Relaxed structures from a DFT study of an ordered monolayer of the sulfonic acid C4H10O3S (R-SO3H → RSO3* + H*, R = butyl, H* on a surface anion) on bare monoclinic HfO2(001)

They can include metastable forms, forms that only their symmetry keeps from distorting, and reference structures, such as a clean host or a free molecule. Many lattices were held, and may come from another functional. Learned potentials proposed many of the starting structures, and made any amorphous part.

A slab (4 C, 10 H, 8 Hf, 19 O and 1 S atoms), relaxed in rev-vdW-DF2 with the first 6 atoms held:
42
Lattice="5.0895 0 0 0 5.1842 0 0 0 36" pbc="T T F"
O 4.043 3.686 1
O 1.29 1.035 1.263
Hf 2.806 4.949 1.895
Hf 0.106 2.399 2.099
O 1.55 3.67 2.667
O 3.633 1.3 2.998
O 3.937 3.965 3.575
O 0.864 1.611 4.006
Hf 2.475 2.813 4.465
Hf 4.748 0.222 4.828
O 1.254 4.194 5.279
O 3.179 1.305 5.744
O 3.607 3.849 6.165
O 0.423 0.952 6.694
Hf 2.075 4.961 7.107
Hf 4.305 2.37 7.47
O 0.874 3.524 7.899
O 2.757 1.314 8.373
O 3.197 3.959 8.82
O 5.076 1.607 9.332
Hf 1.634 2.755 9.738
Hf 3.976 0.162 10.152
O 0.51 4.223 10.533
H 1.469 0.246 10.872
O 2.167 0.989 10.865
O 3.069 3.466 11.42
O 4.476 1.493 11.986
S 3.777 2.687 12.552
H 1.749 1.59 12.976
O 4.645 3.554 13.311
C 2.468 2.114 13.62
H 1.993 3.031 14.004
H 3.614 0.399 14.264
C 3.011 1.204 14.719
H 1.188 0.047 14.829
H 3.682 1.771 15.388
C 1.864 0.582 15.521
H 1.257 1.382 15.985
H 2.994 4.012 16.151
C 2.375 4.808 16.597
H 1.544 4.329 17.139
H 2.999 0.15 17.337

A slab (4 C, 10 H, 8 Hf, 19 O and 1 S atoms), relaxed in rev-vdW-DF2 with the first 6 atoms held:
42
Lattice="5.0895 0 0 0 5.1842 0 0 0 36" pbc="T T F"
O 4.043 3.686 1
O 1.29 1.035 1.263
Hf 2.806 4.949 1.895
Hf 0.106 2.399 2.099
O 1.55 3.67 2.667
O 3.633 1.3 2.998
O 3.942 3.969 3.569
O 0.848 1.635 4.029
Hf 2.482 2.817 4.461
Hf 4.744 0.217 4.835
O 1.286 4.235 5.236
O 3.173 1.318 5.763
O 3.625 3.853 6.152
O 0.39 0.878 6.74
Hf 2.074 4.942 7.101
Hf 4.297 2.366 7.464
O 0.964 3.412 7.781
O 2.797 1.216 8.43
O 3.27 3.866 8.819
O 5.084 1.745 9.336
Hf 1.59 2.831 9.762
Hf 4.048 0.169 9.993
O 0.784 4.567 10.204
O 2.794 1.54 11
O 3.697 4.184 11.771
O 0.528 2.569 11.927
H 2.75 1.642 11.974
S 4.618 3.369 12.675
H 1.056 5.099 12.867
O 3.813 2.538 13.559
C 0.388 4.623 13.606
H 4.704 0.171 13.893
H 1.87 3.315 14.485
H 2.548 0.538 14.834
C 1.142 4.074 14.81
C 1.873 0.021 15.54
H 0.432 3.581 15.497
H 1.139 0.782 15.867
H 3.401 3.935 16.431
C 2.666 4.696 16.742
H 3.211 0.329 17.24
H 2.003 4.23 17.488

A slab (4 C, 10 H, 8 Hf, 19 O and 1 S atoms), relaxed in rev-vdW-DF2 with the first 6 atoms held:
42
Lattice="5.0895 0 0 0 5.1842 0 0 0 36" pbc="T T F"
O 4.043 3.686 1
O 1.29 1.035 1.263
Hf 2.806 4.949 1.895
Hf 0.106 2.399 2.099
O 1.55 3.67 2.667
O 3.633 1.3 2.998
O 3.935 3.966 3.578
O 0.867 1.608 4.002
Hf 2.473 2.815 4.467
Hf 4.747 0.225 4.829
O 1.25 4.191 5.285
O 3.182 1.311 5.744
O 3.605 3.856 6.172
O 0.43 0.963 6.688
Hf 2.072 4.963 7.112
Hf 4.307 2.374 7.472
O 0.866 3.54 7.918
O 2.765 1.31 8.372
O 3.193 3.947 8.832
O 5.086 1.602 9.324
Hf 1.632 2.76 9.754
Hf 3.975 0.167 10.145
O 0.507 4.223 10.561
H 1.472 0.267 10.904
O 2.173 0.998 10.855
O 3.083 3.466 11.457
O 4.475 1.466 11.965
S 3.65 2.56 12.579
H 0.314 4.108 12.778
O 2.606 2.111 13.469
C 4.806 3.546 13.511
H 0.38 2.796 13.972
H 3.414 5.121 14.061
C 4.129 4.437 14.545
H 0.677 0.667 14.577
C 0.101 0.061 15.3
H 3.555 3.815 15.252
H 0.831 4.551 15.759
H 3.8 1.61 15.95
C 4.577 0.955 16.378
H 0.25 1.591 16.856
H 4.102 0.35 17.169

A slab (8 C, 20 H, 24 Hf, 54 O and 2 S atoms), relaxed in rev-vdW-DF2 with the first 18 atoms held:
108
Lattice="-10.179 5.1842 0 -5.0895 -5.1842 0 0 0 36" pbc="T T F"
O -11.226 -1.498 1
O -6.136 -1.498 1
O -11.226 3.686 1
O -13.978 1.035 1.263
O -8.889 1.035 1.263
O -3.799 1.035 1.263
Hf -12.462 -0.235 1.895
Hf -7.373 -0.235 1.895
Hf -2.283 -0.235 1.895
Hf -4.983 -2.785 2.099
Hf -10.072 2.399 2.099
Hf -4.983 2.399 2.099
O -8.629 -1.515 2.667
O -3.539 -1.515 2.667
O -8.629 3.67 2.667
O -6.546 -3.885 2.998
O -11.635 1.299 2.998
O -6.546 1.299 2.998
O -11.337 -1.223 3.582
O -6.246 -1.212 3.555
O -11.333 3.962 3.592
O -4.221 -3.58 4.018
O -9.307 1.582 4
O -4.206 1.594 3.959
Hf -7.7 -2.376 4.443
Hf -2.611 -2.375 4.484
Hf -7.7 2.789 4.467
Hf -5.412 -4.975 4.834
Hf -10.532 0.215 4.844
Hf -5.439 0.247 4.806
O -8.962 -1.051 5.321
O -3.842 -0.978 5.266
O -8.94 4.146 5.301
O -6.968 -3.875 5.713
O -7.015 1.285 5.748
O -12.097 1.289 5.757
O -6.56 -1.333 6.102
O -11.665 -1.351 6.171
O -1.508 -1.359 6.213
O -4.604 1.083 6.588
O -4.664 -4.266 6.726
O -9.756 0.954 6.697
Hf -3.005 -0.131 7.041
Hf -13.232 -0.327 7.133
Hf -8.105 -0.243 7.09
Hf -5.803 -2.742 7.435
Hf -11.004 2.303 7.521
Hf -5.851 2.412 7.546
O -4.203 -1.497 7.897
O -9.395 3.482 7.946
O -9.349 -1.525 8.098
O -7.346 -3.844 8.327
O -12.627 1.273 8.367
O -7.433 1.263 8.384
O -6.892 -1.287 8.661
O -12.065 -1.332 8.819
O -1.794 -1.229 8.97
O -4.918 1.484 9.189
O -5.047 -3.396 9.366
O -10.273 1.447 9.424
Hf -8.373 -2.568 9.664
Hf -3.573 -2.087 9.835
Hf -8.57 2.602 9.818
Hf -6.266 0.193 10.039
Hf -0.662 0.073 10.05
Hf -11.925 0.394 10.121
O -14.011 -0.572 10.319
O -4.677 -0.805 10.786
O -7.321 -3.989 10.891
O -7.27 1.642 10.937
O -7.705 -1.067 10.98
O -12.788 1.874 11.054
O -9.699 -2.682 11.536
O -11.078 -0.676 11.723
H -2.513 1.047 11.812
O -9.671 2.504 11.841
H -8.054 -0.889 11.883
O -0.918 -0.683 11.999
S -10.258 -1.688 12.487
S -10.187 3.539 12.773
H -7.151 2.377 12.909
H -12.051 2.207 13.18
O -9.229 -1.029 13.283
H -5.344 0.713 13.369
O -9.187 4.239 13.543
C -6.299 2.641 13.552
C -11.33 2.702 13.852
H -9.968 1.059 14.168
C -5.666 1.398 14.174
H -11.698 -1.793 14.296
H -1.663 -1.678 14.406
H -7.602 0.497 14.499
H -5.893 -1.329 14.779
C -10.602 1.728 14.773
H -4.765 1.668 14.753
H -12.263 0.347 14.888
C -6.679 0.681 15.074
H -9.934 2.286 15.452
C -6.14 -0.644 15.608
C -11.59 0.883 15.582
H -10.194 -0.759 15.924
H -6.958 1.345 15.913
H -6.882 -1.146 16.248
H -5.225 -0.496 16.205
H -12.242 1.543 16.183
C -10.871 -0.107 16.5
H -11.585 -0.745 17.044
H -10.258 0.421 17.249

A slab (8 C, 20 H, 24 Hf, 54 O and 2 S atoms), relaxed in rev-vdW-DF2 with the first 18 atoms held:
108
Lattice="-10.179 5.1842 0 -5.0895 -5.1842 0 0 0 36" pbc="T T F"
O -11.226 -1.498 1
O -6.136 -1.498 1
O -11.226 3.686 1
O -13.978 1.035 1.263
O -8.889 1.035 1.263
O -3.799 1.035 1.263
Hf -12.462 -0.235 1.895
Hf -7.373 -0.235 1.895
Hf -2.283 -0.235 1.895
Hf -4.983 -2.785 2.099
Hf -10.072 2.399 2.099
Hf -4.983 2.399 2.099
O -8.629 -1.515 2.667
O -3.539 -1.515 2.667
O -8.629 3.67 2.667
O -6.546 -3.885 2.998
O -11.635 1.299 2.998
O -6.546 1.299 2.998
O -11.33 -1.204 3.547
O -6.24 -1.224 3.578
O -11.335 3.959 3.582
O -4.217 -3.604 4.005
O -9.309 1.611 3.983
O -4.227 1.611 4.02
Hf -7.695 2.815 4.44
Hf -7.701 -2.371 4.469
Hf -2.6 -2.405 4.47
Hf -5.435 -4.981 4.845
Hf -10.529 0.243 4.822
Hf -5.416 0.205 4.825
O -8.915 -0.955 5.25
O -3.843 -1.037 5.28
O -8.949 4.144 5.321
O -7.012 -3.9 5.749
O -6.977 1.308 5.721
O -12.116 1.275 5.771
O -11.644 -1.339 6.069
O -6.587 -1.361 6.176
O -1.478 -1.368 6.181
O -4.675 -4.24 6.707
O -4.673 0.889 6.715
O -9.719 1.05 6.655
Hf -3.049 -0.331 7.106
Hf -13.172 -0.225 7.085
Hf -8.084 -0.142 7.052
Hf -5.814 2.427 7.409
Hf -5.94 -2.879 7.474
Hf -10.917 2.412 7.619
O -9.272 -1.547 7.844
O -4.303 -1.731 7.906
O -9.328 3.67 8.084
O -7.54 -3.913 8.342
O -7.332 1.312 8.374
O -12.553 1.27 8.473
O -11.916 -1.279 8.586
O -1.929 -1.311 8.816
O -6.914 -1.243 8.883
O -10.076 1.6 9.328
O -5.05 1.788 9.325
O -5.217 -3.672 9.431
Hf -8.37 2.721 9.733
Hf -3.561 -2.505 9.766
Hf -8.657 -2.136 9.794
Hf -5.872 0.115 9.976
Hf -11.406 0.097 10.065
Hf -1.722 0.397 10.086
O -3.956 -0.562 10.27
O -9.785 -0.852 10.727
O -12.94 -0.897 10.846
O -7.748 -3.382 11.031
O -7.271 1.303 10.952
O -12.321 1.782 11.01
O -0.844 -0.736 11.59
O -6.235 -0.926 11.787
H -7.635 1.097 11.833
O -9.53 2.509 11.758
O -4.473 -2.643 11.891
H -12.318 1.951 11.978
S -10.318 3.488 12.532
S -5.374 -1.782 12.712
H -13.861 0.005 12.703
H -3.689 -0.149 12.811
O -11.27 2.835 13.416
C -9.252 4.561 13.468
C -4.379 -0.563 13.566
H -7.606 3.193 13.6
O -6.16 -2.518 13.665
H -5.093 0.229 13.85
H -15.032 -0.015 14.074
H -11.909 0.274 14.342
C -8.216 3.8 14.29
H -3.083 -2.025 14.485
H -2.039 0.289 14.565
C -3.655 -1.133 14.78
H -8.716 3.113 14.996
C -12.392 -0.416 15.058
C -2.693 -0.096 15.367
H -4.394 -1.447 15.536
H -11.577 -1.003 15.514
H -3.265 0.779 15.726
H -13.901 1.03 15.727
C -13.112 0.383 16.144
H -11.419 3.667 16.141
C -1.848 -0.672 16.502
H -12.41 1.037 16.683
H -13.584 -0.287 16.881
H -1.167 0.086 16.918
H -2.481 -1.042 17.325

A slab (8 C, 20 H, 24 Hf, 54 O and 2 S atoms), relaxed in rev-vdW-DF2 with the first 18 atoms held:
108
Lattice="-10.179 5.1842 0 -5.0895 -5.1842 0 0 0 36" pbc="T T F"
O -11.226 -1.498 1
O -6.136 -1.498 1
O -11.226 3.686 1
O -13.978 1.035 1.263
O -8.889 1.035 1.263
O -3.799 1.035 1.263
Hf -12.462 -0.235 1.895
Hf -7.373 -0.235 1.895
Hf -2.283 -0.235 1.895
Hf -4.983 -2.785 2.099
Hf -10.072 2.399 2.099
Hf -4.983 2.399 2.099
O -8.629 -1.515 2.667
O -3.539 -1.515 2.667
O -8.629 3.67 2.667
O -6.546 -3.885 2.998
O -11.635 1.299 2.998
O -6.546 1.299 2.998
O -11.327 -1.209 3.552
O -6.238 -1.22 3.584
O -11.338 3.96 3.585
O -4.229 -3.587 4.006
O -9.307 1.608 3.987
O -4.231 1.615 4.032
Hf -7.692 2.808 4.44
Hf -7.696 -2.378 4.477
Hf -2.611 -2.393 4.47
Hf -5.438 -4.973 4.841
Hf -10.525 0.238 4.814
Hf -5.416 0.203 4.836
O -8.914 -0.967 5.261
O -3.831 -1.012 5.29
O -8.936 4.162 5.286
O -12.11 1.275 5.733
O -6.978 1.297 5.709
O -7.011 -3.897 5.76
O -11.638 -1.349 6.095
O -6.581 -1.363 6.188
O -1.481 -1.367 6.196
O -4.672 -4.249 6.692
O -9.743 1.008 6.672
O -4.69 0.891 6.767
Hf -3.057 -0.336 7.149
Hf -13.166 -0.21 7.063
Hf -8.086 -0.16 7.051
Hf -5.817 2.431 7.433
Hf -5.913 -2.884 7.493
Hf -10.916 2.422 7.575
O -4.259 -1.767 7.891
O -9.274 -1.569 7.878
O -9.293 3.617 7.991
O -7.389 1.372 8.287
O -7.521 -3.934 8.39
O -12.485 1.278 8.398
O -11.989 -1.208 8.652
O -1.891 -1.326 8.86
O -6.895 -1.226 8.908
O -5.165 -3.697 9.376
O -10.027 1.616 9.372
O -5.166 1.831 9.46
Hf -8.313 2.699 9.649
Hf -3.49 -2.573 9.821
Hf -8.629 -2.185 9.809
Hf -5.864 0.068 10.078
Hf -11.313 0.199 10.077
Hf -1.584 0.353 10.114
O -3.988 -0.616 10.292
O -9.6 -0.76 10.742
O -9.767 4.175 10.657
O -7.556 1.12 10.896
O -7.66 -3.402 11.009
O -12.475 1.499 10.97
O -12.305 -1.417 11.169
H -8.265 0.493 11.208
H -6.636 3.195 11.705
O -4.645 -2.737 11.823
O -6.214 -0.842 11.939
O -1.393 -0.652 12.093
S -10.191 3.925 12.116
H -13.71 0.42 12.521
O -10.096 2.537 12.49
S -5.399 -1.853 12.749
H -3.693 -0.232 12.879
C -14.266 -0.246 13.203
H -7.814 3.286 13.536
C -4.228 -0.833 13.631
O -6.213 -2.566 13.696
H -4.809 -4.819 13.768
H -2.666 -2.307 13.801
H -11.718 0.359 13.776
C -8.238 4.13 14.1
H -4.854 -0.17 14.251
C -3.278 -1.68 14.472
C -12.193 -0.167 14.624
H -10.663 -1.717 14.736
H -1.856 -0.066 14.69
H -8.797 3.689 14.941
H -3.861 -2.358 15.119
C -2.368 -0.801 15.335
H -12.611 0.621 15.276
C -11.141 -0.968 15.389
H -10.921 2.933 15.431
H -10.346 -0.315 15.778
H -2.985 -0.211 16.036
C -11.529 3.551 16.114
H -11.586 -1.504 16.243
H -10.848 4.188 16.699
H -12.03 2.866 16.817

A slab (8 C, 20 H, 24 Hf, 54 O and 2 S atoms), relaxed in rev-vdW-DF2 with the first 18 atoms held:
108
Lattice="-10.179 5.1842 0 -5.0895 -5.1842 0 0 0 36" pbc="T T F"
O -11.226 -1.498 1
O -6.136 -1.498 1
O -11.226 3.686 1
O -13.978 1.035 1.263
O -8.889 1.035 1.263
O -3.799 1.035 1.263
Hf -12.462 -0.235 1.895
Hf -7.373 -0.235 1.895
Hf -2.283 -0.235 1.895
Hf -4.983 -2.785 2.099
Hf -10.072 2.399 2.099
Hf -4.983 2.399 2.099
O -8.629 -1.515 2.667
O -3.539 -1.515 2.667
O -8.629 3.67 2.667
O -6.546 -3.885 2.998
O -11.635 1.299 2.998
O -6.546 1.299 2.998
O -11.334 -1.216 3.58
O -6.243 -1.215 3.576
O -11.337 3.96 3.584
O -4.217 -3.582 3.997
O -9.308 1.599 3.998
O -4.227 1.614 4.002
Hf -7.711 -2.365 4.462
Hf -2.617 -2.373 4.475
Hf -7.699 2.801 4.463
Hf -5.433 -4.959 4.82
Hf -10.522 0.225 4.833
Hf -5.433 0.228 4.83
O -8.933 -0.994 5.29
O -3.829 -0.979 5.276
O -8.946 4.159 5.288
O -6.988 -3.869 5.727
O -6.996 1.309 5.748
O -12.086 1.307 5.752
O -11.665 -1.337 6.171
O -6.573 -1.32 6.158
O -1.487 -1.332 6.202
O -4.648 -4.214 6.658
O -9.738 0.974 6.695
O -4.653 0.965 6.692
Hf -13.221 -0.258 7.092
Hf -8.109 -0.238 7.127
Hf -3.014 -0.212 7.116
Hf -5.849 -2.787 7.434
Hf -10.953 2.363 7.498
Hf -5.862 2.374 7.491
O -9.299 -1.662 7.924
O -4.201 -1.644 7.875
O -9.372 3.579 7.963
O -7.393 -3.839 8.337
O -12.518 1.26 8.384
O -7.379 1.265 8.391
O -12.132 -1.259 8.804
O -6.953 -1.246 8.833
O -1.899 -1.237 8.931
O -5.008 -3.606 9.26
O -10.176 1.568 9.333
O -5.088 1.631 9.357
Hf -3.42 -2.461 9.733
Hf -8.464 -2.534 9.754
Hf -8.612 2.78 9.837
Hf -11.437 0.206 10.068
Hf -6.343 0.267 10.149
Hf -1.022 0.229 10.167
O -9.623 -0.875 10.543
O -4.485 -0.876 10.588
O -9.828 4.082 10.727
H -8.982 -0.143 10.846
H -3.816 -0.107 10.805
O -2.776 0.982 10.817
O -7.976 1.119 10.877
O -12.572 1.544 10.97
O -7.071 -1.629 11.405
O -12.161 -1.523 11.418
O -5.562 -3.543 11.929
O -5.623 1.701 11.968
S -6.326 -2.407 12.53
S -6.323 2.886 12.539
H -3.267 1.653 12.866
H -8.322 1.754 12.972
O -5.515 -1.514 13.315
O -10.554 -1.408 13.282
C -7.639 -3.057 13.548
C -7.617 2.294 13.62
H -8.106 -2.162 13.992
H -8.094 3.203 14.021
H -1.509 0.313 14.095
H -6.37 0.639 14.223
C -7.133 -4.045 14.596
H -8.764 0.083 14.726
H -3.941 0.112 14.685
C -7.035 1.38 14.698
H -6.411 -3.556 15.273
C -3.228 0.576 15.389
H -6.419 1.968 15.4
C -8.138 0.632 15.453
H -3.766 1.409 15.878
H -2.286 -1.303 15.958
H -6.867 -1.052 15.996
H -8.81 1.352 15.953
C -2.798 -0.451 16.433
C -7.556 -0.34 16.48
H -8.347 -0.916 16.983
H -3.666 -0.848 16.981
H -2.107 -0.009 17.17
H -6.985 0.195 17.256
